Relaxed structures: Pm-3m SrTiO3(110) on F-43m GaP(110)

1 cell of SrTiO3(110) on 1 of GaP(110), with [001] along [1-10]; the film is strained by −1.5% and −1.5% in the plane and +1.1% along its normal. The learned potential PET-MAD placed the film on the substrate, for up to three pairs of terminations. DFT then relaxed up to 6 Å on each side of the interface, with the rest of the substrate held and the rest of the film rigid, and the same atoms of each slab alone.

The strained slab of Pm-3m SrTiO3(110) alone (21 O, 7 Sr and 7 Ti atoms), relaxed in r2SCAN+rVV10:
35
Lattice="3.8427 0 0 0 5.4344 0 0 0 32" pbc="T T F"
O 0.007 1.275 6.582
O 1.928 4.872 7.449
Ti 0.007 5.298 7.604
Sr 1.928 2.393 7.664
O 0.007 3.54 8.916
O 0.007 0.801 9.167
O 1.928 2.305 10.409
Ti 0.005 2.39 10.403
Sr 1.927 5.068 10.456
O 0.007 3.722 11.767
O 0.007 1.005 11.857
Sr 1.928 2.355 13.203
Ti 0.006 5.072 13.203
O 1.928 5.072 13.203
O 0.006 0.997 14.597
O 0.006 3.714 14.597
Ti 0.006 2.355 15.991
O 1.928 2.355 15.991
Sr 1.928 5.072 15.991
O 0.006 0.997 17.385
O 0.006 3.714 17.385
Sr 1.928 2.355 18.78
Ti 0.006 5.072 18.78
O 1.928 5.072 18.78
O 0.006 0.997 20.174
O 0.006 3.714 20.174
Sr 1.929 5.099 21.532
O 1.928 2.338 21.571
Ti 0.007 2.418 21.579
O 0.009 0.848 22.845
O 0.006 3.587 23.049
Sr 1.928 2.438 24.312
Ti 0.007 5.347 24.402
O 1.929 4.909 24.563
O 0.007 1.325 25.425
